Relaxed structures: PdRuF6

The Ru and Pd atoms of PdRuF6 were arranged in different patterns on the sites that they share. All patterns used one cell of 24 atoms with 6 of these sites, and the atoms and the lattice relaxed.

PdRuF6 (R-3), spin-polarized, relaxed in PBEsol (VASP):
{"group": "R-3", "cell": {"a": 4.996, "c": 14.082}, "sites": [["F", "18f", 0.0063, 0.3162, 0.4204], ["Pd", "3a", 0, 0, 0], ["Ru", "3b", 0, 0, 0.5]]}
